Relaxed crystal structures

SmIrIn5 (P4/mmm), relaxed in r2SCAN:
{"group": "P4/mmm", "cell": {"a": 4.65, "c": 7.526}, "sites": [["Sm", "1a", 0, 0, 0], ["Ir", "1b", 0, 0, 0.5], ["In", "1c", 0.5, 0.5, 0], ["In", "4i", 0, 0.5, 0.3036]]}

SmIr2Ge2 (P4/nmm), relaxed in r2SCAN:
{"group": "P4/nmm", "origin": 2, "cell": {"a": 4.231, "c": 10.085}, "sites": [["Sm", "2c", 0.25, 0.25, 0.7542], ["Ge", "2a", 0.75, 0.25, 0], ["Ir", "2c", 0.25, 0.25, 0.1283], ["Ir", "2b", 0.75, 0.25, 0.5], ["Ge", "2c", 0.25, 0.25, 0.3687]]}

SmPt2In7 (I4/mmm), relaxed in r2SCAN:
{"group": "I4/mmm", "cell": {"a": 4.615, "c": 21.691}, "sites": [["Sm", "2a", 0, 0, 0], ["In", "2b", 0, 0, 0.5], ["In", "8g", 0, 0.5, 0.1067], ["Pt", "4e", 0, 0, 0.1742], ["In", "4d", 0, 0.5, 0.25]]}

SmIn4Te5 (R-3m), relaxed in r2SCAN:
{"group": "R-3m", "cell": {"a": 4.415, "c": 57.96}, "sites": [["Sm", "3a", 0, 0, 0], ["Te", "6c", 0, 0, 0.3016], ["In", "6c", 0, 0, 0.4034], ["Te", "6c", 0, 0, 0.1072], ["In", "6c", 0, 0, 0.198], ["Te", "3b", 0, 0, 0.5]]}

Sm3Te4 (I-43d), relaxed in r2SCAN:
{"group": "I-43d", "cell": {"a": 9.466}, "sites": [["Sm", "12a", 0.375, 0, 0.25], ["Te", "16c", 0.0721, 0.0721, 0.0721]]}

Li11Sm2Ir3 (P4/mmm), relaxed in r2SCAN:
{"group": "P4/mmm", "cell": {"a": 3.34, "c": 28.094}, "sites": [["Ir", "1c", 0.5, 0.5, 0], ["Sm", "2g", 0, 0, 0.066], ["Ir", "2h", 0.5, 0.5, 0.1298], ["Li", "2g", 0, 0, 0.1705], ["Li", "2h", 0.5, 0.5, 0.2233], ["Li", "2g", 0, 0, 0.2958], ["Li", "2h", 0.5, 0.5, 0.3637], ["Li", "2g", 0, 0, 0.4313], ["Li", "1d", 0.5, 0.5, 0.5]]}

SmIr (Pm-3m), relaxed in r2SCAN:
{"group": "Pm-3m", "cell": {"a": 3.486}, "sites": [["Sm", "1a", 0, 0, 0], ["Ir", "1b", 0.5, 0.5, 0.5]]}

SmIn6Sb (Cmcm), relaxed in r2SCAN:
{"group": "Cmcm", "cell": {"a": 4.409, "b": 44.178, "c": 4.481}, "sites": [["Sm", "4c", 0, 0.2863, 0.25], ["Sb", "4c", 0, 0.2153, 0.25], ["In", "4c", 0, 0.8507, 0.25], ["In", "4c", 0, 0.6515, 0.25], ["In", "4c", 0, 0.414, 0.25], ["In", "4c", 0, 0.095, 0.25], ["In", "4c", 0, 0.9734, 0.25], ["In", "4c", 0, 0.5328, 0.25]]}

SmPd6In (P4/mmm), relaxed in r2SCAN:
{"group": "P4/mmm", "cell": {"a": 4.108, "c": 16.001}, "sites": [["Pd", "2f", 0, 0.5, 0], ["Sm", "2g", 0, 0, 0.13], ["Pd", "2h", 0.5, 0.5, 0.1294], ["Pd", "4i", 0, 0.5, 0.2602], ["In", "2g", 0, 0, 0.3807], ["Pd", "2h", 0.5, 0.5, 0.3792], ["Pd", "2e", 0, 0.5, 0.5]]}

SmIn6Ga (P4/mmm), relaxed in r2SCAN:
{"group": "P4/mmm", "cell": {"a": 4.433, "c": 20.383}, "sites": [["In", "2f", 0, 0.5, 0], ["Sm", "2g", 0, 0, 0.1173], ["Ga", "2h", 0.5, 0.5, 0.1096], ["In", "4i", 0, 0.5, 0.2387], ["In", "2g", 0, 0, 0.3703], ["In", "2h", 0.5, 0.5, 0.3582], ["In", "2e", 0, 0.5, 0.5]]}

SmHgIn6 (P4/mmm), relaxed in r2SCAN:
{"group": "P4/mmm", "cell": {"a": 4.639, "c": 18.98}, "sites": [["In", "2f", 0, 0.5, 0], ["Sm", "2g", 0, 0, 0.123], ["Hg", "2h", 0.5, 0.5, 0.1152], ["In", "4i", 0, 0.5, 0.2476], ["In", "2g", 0, 0, 0.3687], ["In", "2h", 0.5, 0.5, 0.3729], ["In", "2e", 0, 0.5, 0.5]]}

SmIn6Ge (Pmma), relaxed in r2SCAN:
{"group": "Pmma", "cell": {"a": 4.166, "b": 4.489, "c": 21.829}, "sites": [["Sm", "2e", 0.25, 0, 0.0712], ["Ge", "2f", 0.25, 0.5, 0.9612], ["In", "2f", 0.25, 0.5, 0.183], ["In", "2e", 0.25, 0, 0.8067], ["In", "2e", 0.25, 0, 0.3144], ["In", "2f", 0.25, 0.5, 0.7004], ["In", "2f", 0.25, 0.5, 0.4258], ["In", "2e", 0.25, 0, 0.5581]]}

SmPt6In (P4/mmm), relaxed in r2SCAN:
{"group": "P4/mmm", "cell": {"a": 4.091, "c": 16.241}, "sites": [["Pt", "2f", 0, 0.5, 0], ["Sm", "2g", 0, 0, 0.1292], ["Pt", "2h", 0.5, 0.5, 0.1306], ["Pt", "4i", 0, 0.5, 0.2598], ["In", "2g", 0, 0, 0.3802], ["Pt", "2h", 0.5, 0.5, 0.3797], ["Pt", "2e", 0, 0.5, 0.5]]}

SmPd6In (I4/mmm), relaxed in r2SCAN:
{"group": "I4/mmm", "cell": {"a": 4.122, "c": 31.772}, "sites": [["Pd", "4c", 0, 0.5, 0], ["Sm", "4e", 0, 0, 0.0652], ["Pd", "4e", 0, 0, 0.4343], ["Pd", "8g", 0, 0.5, 0.131], ["In", "4e", 0, 0, 0.1905], ["Pd", "4e", 0, 0, 0.309], ["Pd", "4d", 0, 0.5, 0.25]]}

SmPd6In (I4/mmm), relaxed in PBEsol:
{"group": "I4/mmm", "cell": {"a": 4.08, "c": 31.56}, "sites": [["Pd", "4c", 0, 0.5, 0], ["Sm", "4e", 0, 0, 0.0649], ["Pd", "4e", 0, 0, 0.4344], ["Pd", "8g", 0, 0.5, 0.1306], ["In", "4e", 0, 0, 0.1903], ["Pd", "4e", 0, 0, 0.3092], ["Pd", "4d", 0, 0.5, 0.25]]}
